Relaxed point defects in Mg2Co3Ge (P63/mmc)

Each is one defect in a periodic cell, named by the atoms that it adds and removes. Nearby atoms may have rearranged, and its site needn't be the most stable one. Unless it was free, the lattice is the bulk crystal's, which may come from another functional.

One interstitial H atom (Co18Ge6HMg12, net moment 1.6 μB), relaxed in r2SCAN with the lattice free:
37
Lattice="0 0 7.9484 7.3765 4.2588 0 -7.3765 4.2588 0" pbc="T T T"
Ge -2.446 4.248 0.001
Ge 2.461 4.266 0.001
Ge -0.008 8.507 0.001
Mg -0.005 2.838 0.536
Mg -2.45 7.097 0.536
Mg 2.461 7.085 0.536
H -4.915 5.673 1.173
Co -1.268 0.737 1.99
Co -2.464 2.783 1.99
Co 2.461 2.83 2.027
Co -6.142 4.966 2.027
Co -3.689 4.966 2.027
Co -1.186 4.996 1.99
Co 1.183 4.983 1.99
Co 3.739 4.983 1.99
Co 0.009 7.041 1.99
Mg -0.005 2.838 3.446
Mg -2.449 7.097 3.446
Mg 2.461 7.085 3.446
Ge -2.446 4.248 3.985
Ge 2.461 4.266 3.985
Ge -0.008 8.507 3.985
Mg -4.915 5.673 4.447
Mg 0.002 5.673 4.495
Mg 4.92 5.673 4.495
Co 0.001 1.469 5.966
Co -3.732 3.516 5.966
Co -1.179 3.516 5.964
Co 1.184 3.518 5.966
Co 3.738 3.518 5.966
Co -2.456 5.727 5.966
Co 2.461 5.729 5.964
Co -1.275 7.775 5.964
Co 1.278 7.775 5.966
Mg -4.915 5.673 7.231
Mg 0.002 5.673 7.436
Mg 4.92 5.673 7.436
